Relaxed crystal structures

SmRh2Pt (R-3m), relaxed in r2SCAN:
{"group": "R-3m", "cell": {"a": 5.296, "c": 26.393}, "sites": [["Sm", "3a", 0, 0, 0], ["Sm", "6c", 0, 0, 0.1384], ["Rh", "18h", 0.1656, 0.8344, 0.2505], ["Pt", "3b", 0, 0, 0.5], ["Pt", "6c", 0, 0, 0.3329]]}

Rh4Pt (Immm), relaxed in r2SCAN:
{"group": "Immm", "cell": {"a": 2.707, "b": 3.825, "c": 13.558}, "sites": [["Rh", "4i", 0, 0, 0.2011], ["Rh", "4i", 0, 0, 0.3974], ["Pt", "2a", 0, 0, 0]]}
